Relaxed point defects in Ti5TaC5 (C2/m)

Each is one defect in a periodic cell, named by the atoms that it adds and removes. Nearby atoms may have rearranged, and its site needn't be the most stable one. Unless it was free, the lattice is the bulk crystal's, which may come from another functional.

One interstitial H atom (C20HTa4Ti20), relaxed in r2SCAN with the lattice free:
45
Lattice="3.908 0 -11.6811 5.8619 -4.3464 -17.5216 -7.7841 0 -5.8442" pbc="T T T"
C -0.94 -2.181 -26.289
Ti 0.148 -2.18 -24.358
C 1 -2.181 -22.422
C 3.938 -2.181 -21.434
Ti -0.927 -2.181 -21.345
C -2.894 -2.182 -20.448
Ta 1.975 -2.181 -20.446
C 0.012 -2.182 -19.458
Ti 4.877 -2.182 -19.548
Ti -1.806 -2.182 -18.517
C 2.951 -2.181 -18.47
Ti 0.998 -2.209 -17.526
Ti -3.87 -0.008 -17.531
C -0.954 -2.181 -16.582
Ti 3.802 -2.182 -16.534
C 1.984 -2.182 -15.594
C -2.886 -0.008 -15.596
Ti -2.881 -2.182 -15.504
Ta 0.021 -2.181 -14.606
Ta -4.848 -0.008 -14.608
C 0.021 -0.008 -14.608
Ti 2.923 -2.181 -13.707
Ti -1.945 -0.008 -13.708
C -1.942 -2.181 -13.618
Ti 1.111 -0.008 -12.671
C 0.997 -2.181 -12.63
C -3.879 -0.008 -12.632
Ti -0.956 -2.154 -11.685
Ti -5.825 -0.008 -11.684
Ti 1.848 -2.18 -10.694
Ti -3.023 -0.008 -10.7
C 1.967 -0.008 -10.739
C -4.838 -0.008 -9.757
Ti 0.034 -0.008 -9.662
Ta -6.802 -0.008 -8.767
C -1.933 -0.008 -8.763
Ti -3.905 -0.008 -7.873
C 0.974 -0.008 -7.775
C -5.833 -0.008 -6.792
Ti -0.834 -0.008 -6.831
H -2.91 -0.008 -5.845
Ti -4.985 -0.008 -4.859
C 0.014 -0.008 -4.898
Ti -1.915 -0.008 -3.817
C -0.981 -0.008 -1.933

One interstitial O atom (C30OTa6Ti30), relaxed in r2SCAN with the lattice free:
67
Lattice="-2.9142 -6.525 -5.8385 2.9142 -6.525 5.8385 -9.7344 0 -0.004" pbc="T T T"
C -4.848 -6.505 -4.885
Ti -9.835 -6.505 -4.836
C -6.775 -8.682 -3.904
C -11.646 -6.505 -3.911
Ti -1.9 -8.674 -3.801
Ti -6.772 -6.505 -3.809
Ti -1.9 -4.336 -3.801
Ta -8.736 -8.686 -2.92
C -3.87 -8.68 -2.913
C -8.734 -6.505 -2.915
Ta -3.868 -6.505 -2.916
Ta -8.736 -4.324 -2.92
C -3.87 -4.33 -2.913
Ti -5.841 -8.67 -2.013
Ti -10.689 -6.505 -1.978
Ti -5.841 -4.34 -2.013
C -5.834 -10.853 -1.919
C -0.966 -8.683 -1.919
C -5.828 -6.505 -1.927
C -0.966 -4.327 -1.919
C -5.834 -2.157 -1.919
Ti -7.647 -10.853 -0.98
Ti -2.788 -8.686 -0.981
Ti -7.664 -6.505 -0.971
Ti -2.788 -4.324 -0.981
Ti -7.647 -2.157 -0.98
C -2.896 -10.853 -0.938
C -7.764 -8.681 -0.937
C -2.903 -6.505 -0.938
C -7.764 -4.329 -0.937
C -2.896 -2.157 -0.938
Ti -9.714 -13.03 0.006
Ti -4.847 -10.849 0.008
Ti -9.714 -8.575 0.006
O -9.714 -6.505 0.006
Ti -4.847 -6.505 0.008
Ti -9.714 -4.435 0.006
Ti -4.847 -2.161 0.008
C -6.798 -10.853 0.954
Ti -2.047 -10.853 0.996
Ti -6.906 -8.686 0.997
C -1.93 -8.681 0.953
C -6.791 -6.505 0.953
Ti -2.03 -6.505 0.987
Ti -6.906 -4.324 0.997
C -1.93 -4.329 0.953
C -6.798 -2.157 0.954
Ti -2.047 -2.157 0.996
C -3.86 -10.853 1.934
C -8.728 -8.683 1.934
C -3.866 -6.505 1.943
C -8.728 -4.327 1.934
Ti -3.853 -8.67 2.029
Ti 0.995 -6.505 1.994
Ti -3.853 -4.34 2.029
C -5.824 -8.68 2.929
Ta -0.958 -8.686 2.936
Ta -5.826 -6.505 2.931
C -0.96 -6.505 2.93
C -5.824 -4.33 2.929
Ta -0.958 -4.324 2.936
Ti -7.794 -8.674 3.817
Ti -2.922 -6.505 3.824
Ti -7.794 -4.336 3.817
C 1.952 -6.505 3.927
C -4.846 -6.505 4.901
Ti 0.141 -6.505 4.852

One interstitial N atom (C30NTa6Ti30), relaxed in r2SCAN with the lattice free:
67
Lattice="-2.916 -6.5252 -5.838 2.916 -6.5252 5.838 -9.7327 0 -0.008" pbc="T T T"
Ti -9.848 -6.525 -4.858
C -4.865 -6.524 -4.896
C -11.661 -6.523 -3.921
Ti -1.927 -8.7 -3.809
Ti -6.788 -6.535 -3.815
Ti -1.918 -4.335 -3.824
Ta -8.751 -8.7 -2.926
C -3.886 -8.7 -2.935
C -8.757 -6.525 -2.927
Ta -3.889 -6.516 -2.933
Ta -8.76 -4.359 -2.918
C -3.891 -4.349 -2.924
Ti -10.73 -6.539 -2.027
Ti -5.861 -4.339 -2.036
C -5.854 -10.883 -1.937
Ti -5.817 -8.7 -1.941
C -0.988 -8.7 -1.94
C -5.854 -6.517 -1.937
C -0.988 -4.351 -1.931
C -5.849 -2.174 -1.928
Ti -7.676 -10.883 -0.997
C -7.799 -8.7 -0.955
Ti -2.865 -8.7 -0.959
Ti -7.676 -6.516 -0.997
C -7.784 -4.35 -0.956
Ti -2.8 -4.349 -0.993
Ti -7.659 -2.174 -1.009
C -2.916 -10.883 -0.949
C -2.916 -6.517 -0.949
C -2.915 -2.174 -0.95
Ti -9.733 -13.044 -0.011
Ti -4.866 -10.746 -0.007
Ti -9.733 -8.7 -0.011
N -4.866 -8.7 -0.007
Ti -4.866 -6.653 -0.007
Ti -9.733 -4.355 -0.011
Ti -4.866 -2.174 -0.007
C -6.817 -10.883 0.936
Ti -6.868 -8.7 0.945
C -1.933 -8.7 0.942
C -6.817 -6.517 0.936
C -1.949 -4.35 0.942
C -6.818 -2.174 0.937
Ti -2.056 -10.883 0.984
Ti -2.056 -6.516 0.984
Ti -6.932 -4.349 0.98
Ti -2.073 -2.174 0.995
C -3.878 -10.883 1.924
C -8.745 -8.7 1.927
Ti -3.916 -8.7 1.928
C -3.878 -6.517 1.924
C -8.745 -4.351 1.917
C -3.884 -2.174 1.914
Ti 0.998 -6.539 2.014
Ti -3.872 -4.339 2.023
C -5.846 -8.7 2.922
Ta -0.982 -8.7 2.913
Ta -5.844 -6.516 2.92
C -0.975 -6.525 2.914
Ta -0.973 -4.359 2.905
C -5.841 -4.349 2.911
Ti -7.805 -8.7 3.796
Ti -2.945 -6.535 3.802
Ti -7.814 -4.335 3.811
C 1.928 -6.523 3.908
Ti 0.116 -6.525 4.845
C -4.868 -6.524 4.882

One interstitial B atom (BC30Ta6Ti30), relaxed in r2SCAN with the lattice free:
67
Lattice="-2.9228 -6.5355 -5.8484 2.9228 -6.5355 5.8485 -9.7485 0 -0.0114" pbc="T T T"
Ti -9.865 -6.522 -4.873
C -4.893 -6.509 -4.905
Ti -1.967 -8.71 -3.893
C -11.683 -6.511 -3.922
Ti -6.804 -6.542 -3.839
Ti -1.934 -4.344 -3.822
Ta -8.79 -8.71 -2.944
C -3.913 -8.71 -2.908
C -8.78 -6.533 -2.945
Ta -3.908 -6.522 -2.927
Ta -8.776 -4.362 -2.947
C -3.905 -4.351 -2.928
Ti -5.872 -8.71 -2.052
Ti -10.75 -6.54 -2.051
C -1.001 -4.373 -1.951
Ti -5.88 -4.342 -2.034
C -5.869 -10.89 -1.946
C -0.99 -8.71 -1.929
C -5.869 -6.53 -1.946
Ti -7.681 -10.885 -1.009
C -2.933 -10.886 -0.956
C -7.805 -8.71 -0.962
Ti -2.808 -8.71 -1.006
Ti -7.681 -6.534 -1.009
C -2.933 -6.534 -0.956
C -7.792 -4.375 -0.968
Ti -2.82 -4.362 -1.001
Ti -7.745 -2.174 -0.972
C -2.959 -2.174 -0.959
Ti -4.881 -10.888 -0.012
Ti -0.007 -8.71 -0.007
Ti -4.881 -6.532 -0.012
Ti -0.007 -4.311 -0.007
Ti -4.881 -2.174 -0.012
B -0.007 -2.174 -0.007
Ti -0.007 -0.037 -0.007
C -6.829 -10.886 0.931
C -1.956 -8.71 0.937
C -6.829 -6.534 0.931
C -1.97 -4.375 0.943
C -6.803 -2.174 0.934
Ti -2.017 -2.174 0.948
Ti -2.08 -10.885 0.984
Ti -6.953 -8.71 0.982
Ti -2.08 -6.534 0.984
Ti -6.942 -4.362 0.976
C -3.892 -10.89 1.921
C -8.771 -8.71 1.904
C -3.892 -6.53 1.921
C -8.761 -4.373 1.927
C -3.892 -2.174 1.933
Ti -3.89 -8.71 2.027
Ti 0.988 -6.54 2.026
Ti -3.881 -4.342 2.01
C -5.849 -8.71 2.883
Ta -0.972 -8.71 2.919
Ta -5.853 -6.522 2.902
C -0.982 -6.533 2.92
C -5.857 -4.351 2.903
Ta -0.985 -4.362 2.922
Ti -2.958 -6.542 3.814
Ti -7.827 -4.344 3.797
Ti -7.794 -8.71 3.868
C -2.947 -8.71 3.89
C 1.922 -6.511 3.897
Ti 0.103 -6.522 4.848
C -4.869 -6.509 4.881

One interstitial S atom (C30STa6Ti30), relaxed in r2SCAN with the lattice free:
67
Lattice="-2.9303 -6.544 -5.8672 2.9303 -6.544 5.8672 -9.7819 0 -0.0072" pbc="T T T"
Ti -9.894 -6.524 -4.88
C -4.913 -6.52 -4.919
C -11.722 -6.519 -3.929
Ti -1.918 -8.721 -3.797
Ti -6.83 -6.545 -3.84
Ti -1.938 -4.354 -3.834
Ta -8.803 -4.369 -2.962
Ta -8.81 -8.721 -2.935
C -3.925 -8.721 -2.916
C -8.807 -6.54 -2.944
Ta -3.923 -6.529 -2.926
C -3.918 -4.358 -2.944
Ti -10.788 -6.544 -2.054
Ti -5.893 -8.721 -2.04
Ti -5.895 -4.354 -2.048
C -1.004 -4.379 -1.959
C -5.885 -10.903 -1.948
C -0.985 -8.721 -1.91
C -5.885 -6.54 -1.948
Ti -7.696 -10.9 -1.008
C -2.944 -10.904 -0.958
C -7.824 -8.721 -0.963
Ti -2.816 -8.721 -0.995
Ti -7.696 -6.543 -1.008
C -2.944 -6.539 -0.958
C -7.812 -4.378 -0.969
Ti -2.831 -4.374 -1.008
Ti -7.663 -2.177 -1.015
C -2.968 -2.177 -0.965
Ti -0.007 -12.993 -0.007
Ti -4.898 -10.91 -0.01
Ti -0.007 -8.721 -0.007
Ti -4.898 -6.532 -0.01
Ti -0.007 -4.45 -0.007
Ti -4.898 -2.177 -0.01
S -0.007 -2.177 -0.007
C -6.851 -10.904 0.937
C -1.972 -8.721 0.942
C -6.851 -6.539 0.937
C -1.983 -4.378 0.948
C -6.827 -2.177 0.944
Ti -2.099 -10.9 0.988
Ti -6.979 -8.721 0.975
Ti -2.099 -6.543 0.988
Ti -6.964 -4.374 0.987
Ti -2.132 -2.177 0.994
C -3.91 -10.903 1.928
C -8.81 -8.721 1.889
C -3.91 -6.54 1.928
C -8.791 -4.379 1.938
C -3.934 -2.177 1.948
Ti -3.902 -8.721 2.02
Ti 0.993 -6.544 2.033
Ti -3.9 -4.354 2.027
C -5.87 -8.721 2.896
Ta -0.985 -8.721 2.914
Ta -5.873 -6.529 2.905
C -0.988 -6.54 2.924
C -5.877 -4.358 2.923
Ta -0.992 -4.369 2.941
Ti -7.877 -8.721 3.776
Ti -2.965 -6.545 3.819
Ti -7.857 -4.354 3.813
C -2.931 -8.721 3.898
C 1.927 -6.519 3.909
C -4.882 -6.52 4.898
Ti 0.099 -6.524 4.859

One interstitial Be atom (BeC30Ta6Ti30), relaxed in r2SCAN with the lattice free:
67
Lattice="-2.9255 -6.5418 -5.8537 2.9255 -6.5418 5.8537 -9.7603 0 -0.0099" pbc="T T T"
Ti -9.887 -6.546 -4.867
C -4.874 -6.544 -4.912
C -11.698 -6.541 -3.929
C -6.81 -4.384 -3.912
Ti -1.933 -8.722 -3.819
Ti -6.81 -6.547 -3.827
Ti -1.927 -4.357 -3.83
C -3.896 -8.722 -2.958
Ta -8.776 -8.722 -2.932
C -8.783 -6.543 -2.929
Ta -3.9 -6.535 -2.935
Ta -8.785 -4.367 -2.934
C -3.903 -4.359 -2.94
Ti -5.87 -8.722 -2.029
Ti -10.758 -6.545 -2.038
C -5.875 -6.518 -1.956
Ti -5.875 -4.355 -2.042
C -0.986 -8.722 -1.949
C -0.987 -4.36 -1.939
C -5.865 -2.18 -1.93
Ti -7.691 -10.91 -1.002
C -2.911 -10.93 -0.961
C -7.837 -8.722 -0.959
Ti -2.814 -8.722 -0.983
Ti -7.691 -6.534 -1.002
C -2.911 -6.514 -0.961
C -7.811 -4.358 -0.957
Ti -2.799 -4.356 -1.001
Ti -7.689 -2.18 -0.999
C -2.929 -2.18 -0.953
Ti -4.88 -10.955 -0.008
Ti -9.76 -8.722 -0.013
Be -4.88 -8.722 -0.008
Ti -4.88 -6.489 -0.008
Ti -9.76 -4.352 -0.013
Ti -4.88 -2.18 -0.008
Ti -9.76 -0.008 -0.013
C -6.849 -10.93 0.946
C -1.923 -8.722 0.944
C -6.849 -6.514 0.946
C -1.949 -4.358 0.942
C -6.831 -2.18 0.937
Ti -2.069 -10.91 0.987
Ti -6.946 -8.722 0.968
Ti -2.069 -6.534 0.987
Ti -6.961 -4.356 0.986
Ti -2.071 -2.18 0.984
C -8.774 -8.722 1.934
C -3.885 -6.518 1.941
C -8.773 -4.36 1.924
C -3.895 -2.18 1.915
Ti -3.89 -8.722 2.014
Ti 0.998 -6.545 2.023
Ti -3.885 -4.355 2.027
C -5.865 -8.722 2.943
Ta -0.984 -8.722 2.917
Ta -5.86 -6.535 2.92
C -0.977 -6.543 2.914
C -5.857 -4.359 2.925
Ta -0.975 -4.367 2.919
Ti -7.827 -8.722 3.804
Ti -2.95 -6.547 3.812
Ti -7.833 -4.357 3.815
C 1.938 -6.541 3.914
C -2.95 -4.384 3.897
C -4.886 -6.544 4.897
Ti 0.127 -6.546 4.852

One interstitial Co atom (C30CoTa6Ti30), relaxed in r2SCAN with the lattice free:
67
Lattice="-2.9561 -6.5112 -5.8266 2.9289 -6.5601 5.895 -9.8031 -0.0202 -0.017" pbc="T T T"
C -4.909 -6.537 -4.91
Ti -9.913 -6.503 -4.844
C -11.757 -6.553 -3.942
Ti -6.837 -6.54 -3.818
Ti -1.95 -4.347 -3.829
Ta -8.832 -8.716 -2.915
C -3.932 -8.725 -2.931
C -8.828 -6.533 -2.925
Ta -3.923 -6.539 -2.932
Ta -8.83 -4.353 -2.924
C -3.928 -4.361 -2.943
Ti -10.823 -6.563 -2.051
Ti -5.907 -8.71 -2.018
Ti -5.897 -4.351 -2.035
C -5.918 -10.885 -1.898
C -1.01 -8.707 -1.929
C -5.897 -6.531 -1.934
C -0.995 -4.333 -1.894
Ti -7.735 -10.891 -0.964
Ti -2.833 -8.72 -0.983
Ti -7.719 -6.547 -0.994
Ti -2.827 -4.37 -0.998
C -2.959 -2.181 -0.98
Ti -7.542 -2.083 -0.978
C -2.958 -10.893 -0.907
C -7.847 -8.714 -0.937
C -2.96 -6.546 -0.945
C -7.885 -4.328 -0.928
Co -9.533 -2.906 -0.708
Ti -4.921 -10.891 0.042
Ti -9.829 -8.69 -0.014
Ti -4.923 -6.558 0.003
Ti -4.845 -2.179 -0.002
Ti -9.785 -0.122 -0.05
Ti -0.076 -4.745 0.161
C -6.801 -2.19 0.942
C -6.878 -10.905 0.986
Ti -2.104 -10.918 1.023
Ti -7.008 -8.735 1.002
C -1.99 -8.74 0.958
C -6.871 -6.553 0.956
Ti -2.142 -6.578 1.013
Ti -6.998 -4.382 0.988
C -2.011 -4.419 0.982
Ti -2.035 -2.227 0.955
C -8.863 -8.745 1.867
C -3.889 -2.205 1.922
C -3.93 -10.915 1.974
C -3.935 -6.564 1.954
C -8.814 -4.427 1.971
Ti -3.907 -4.378 2.031
Ti -8.816 -2.238 1.952
Ti -3.924 -8.742 2.058
Ti 0.988 -6.554 2.062
Ta -1.005 -8.74 2.916
Ta -5.893 -6.56 2.934
C -0.996 -6.561 2.938
C -5.889 -4.383 2.931
C -5.908 -8.733 3.004
Ta -0.999 -4.389 2.969
Ti 1.788 -8.647 3.773
Ti -2.95 -6.542 3.831
Ti -7.863 -4.387 3.823
C -2.894 -8.732 3.921
C 1.93 -6.527 3.943
C -4.872 -6.538 4.918
Ti 0.099 -6.546 4.889

One interstitial Cl atom (C30ClTa6Ti30), relaxed in r2SCAN with the lattice free:
67
Lattice="-2.9247 -6.5572 -5.8863 2.9374 -6.5571 5.8797 -9.7799 0.0095 -0.0095" pbc="T T T"
Ti -2.975 -6.508 -5.824
Ti -9.93 -6.503 -4.859
C -4.909 -6.514 -4.91
C -6.862 -8.704 -3.945
Ti -6.835 -6.521 -3.861
C -1.969 -6.51 -3.91
Ti -1.981 -8.683 -3.797
Ti -1.969 -4.322 -3.815
C -8.833 -6.507 -2.966
Ta -3.936 -6.505 -2.954
Ta -8.821 -8.694 -2.935
C -3.931 -8.702 -2.95
Ta -8.834 -4.328 -2.925
C -3.941 -4.327 -2.925
Ti -1.027 -10.87 -2.017
C -5.904 -6.499 -1.962
Ti -1.038 -6.531 -2.029
Ti -5.924 -4.313 -2.049
C -5.901 -10.897 -1.936
Ti -5.866 -8.705 -1.948
C -1.014 -8.696 -1.932
C -1.018 -4.332 -1.921
C -5.899 -2.141 -1.914
Ti -7.808 -6.505 -1.199
Ti -7.721 -10.883 -0.984
Ti -2.823 -4.322 -0.979
Ti -7.713 -2.137 -0.991
C -2.944 -10.897 -0.937
C -7.867 -8.685 -0.949
Ti -2.892 -8.721 -0.939
C -2.922 -6.507 -0.948
C -7.853 -4.329 -0.945
C -2.961 -2.156 -0.93
Ti -4.763 -6.653 -0.082
Ti -4.891 -10.797 0.003
C -4.903 -8.709 0.005
Ti -0.027 -8.721 0.019
Ti -0.034 -4.321 0.017
Ti -4.907 -2.112 0.011
Cl -6.882 -6.472 0.938
C -6.884 -10.904 0.967
Ti -2.094 -10.887 1.012
Ti -6.92 -8.879 0.954
C -1.954 -8.699 0.975
Ti -2.092 -6.505 1.032
C -1.986 -4.331 0.974
Ti -7.033 -4.109 1.009
Ti -2.121 -2.151 1.024
C -6.893 -2.1 0.972
C -3.918 -10.892 1.953
Ti -3.961 -8.695 1.966
C 0.968 -8.696 1.973
C -3.924 -6.5 1.969
C 0.951 -4.32 1.968
Ti 0.84 -6.524 2.147
Ti -3.921 -4.321 2.076
C -5.903 -4.331 2.945
C -5.905 -8.683 2.967
Ta -1.022 -8.72 2.962
C -1.023 -6.516 2.976
Ta -1.015 -4.317 2.956
Ta -5.823 -6.498 3.171
Ti 1.911 -8.7 3.849
Ti -2.957 -6.522 3.866
C 1.914 -6.511 3.981
Ti 0.097 -6.515 4.928
C -4.912 -6.508 4.981

One interstitial F atom (C30FTa6Ti30), relaxed in r2SCAN with the lattice free:
67
Lattice="-2.9209 -6.534 -5.8544 2.9249 -6.535 5.8535 -9.7542 0.003 -0.0088" pbc="T T T"
Ti -2.969 -6.485 -5.801
C -4.902 -6.492 -4.885
Ti -9.902 -6.489 -4.838
C -6.848 -8.672 -3.918
C -1.965 -6.489 -3.889
Ti -1.97 -8.664 -3.785
Ti -6.83 -6.5 -3.822
Ti -1.963 -4.306 -3.801
Ta -8.801 -8.666 -2.91
C -3.924 -8.674 -2.93
C -8.802 -6.491 -2.912
Ta -3.93 -6.484 -2.931
Ta -8.811 -4.322 -2.903
C -3.931 -4.31 -2.908
Ti -1.04 -6.509 -2.006
Ti -5.911 -4.304 -2.022
C -5.892 -10.863 -1.921
Ti -5.862 -8.671 -1.923
C -1.017 -8.668 -1.92
C -5.9 -6.475 -1.917
C -1.018 -4.317 -1.91
C -5.887 -2.134 -1.903
Ti -7.776 -6.485 -1.108
Ti -7.712 -10.849 -0.976
Ti -2.825 -4.303 -0.974
Ti -7.699 -2.139 -0.983
C -2.945 -10.859 -0.929
Ti -2.899 -8.687 -0.932
C -7.846 -8.643 -0.924
C -2.953 -6.485 -0.928
C -7.823 -4.34 -0.92
C -2.953 -2.145 -0.926
Ti -4.892 -10.766 0.01
C -4.91 -8.666 0.018
Ti -0.026 -8.689 0.024
Ti -4.802 -6.608 -0.048
Ti -0.024 -4.31 0.022
Ti -4.897 -2.11 0.013
F -6.86 -6.471 0.937
C -6.876 -10.851 0.97
Ti -2.096 -10.852 1.012
Ti -6.901 -8.814 0.957
C -1.959 -8.668 0.971
Ti -2.092 -6.484 1.022
C -1.984 -4.319 0.968
Ti -6.985 -4.164 1
C -6.881 -2.13 0.973
Ti -2.111 -2.141 1.021
C -3.917 -10.861 1.95
C -3.938 -6.476 1.948
Ti -3.965 -8.664 1.958
C 0.969 -8.65 1.958
C 0.962 -4.327 1.951
Ti 0.855 -6.501 2.093
Ti -3.919 -4.31 2.058
C -5.901 -8.65 2.945
Ta -1.027 -8.687 2.948
C -1.001 -6.494 2.948
C -5.894 -4.333 2.914
Ta -1.016 -4.305 2.942
Ta -5.823 -6.482 3.117
Ti 1.905 -8.661 3.828
Ti -2.956 -6.501 3.849
Ti 1.897 -4.308 3.844
C 1.904 -6.49 3.937
C -4.915 -6.492 4.93
Ti 0.088 -6.493 4.896
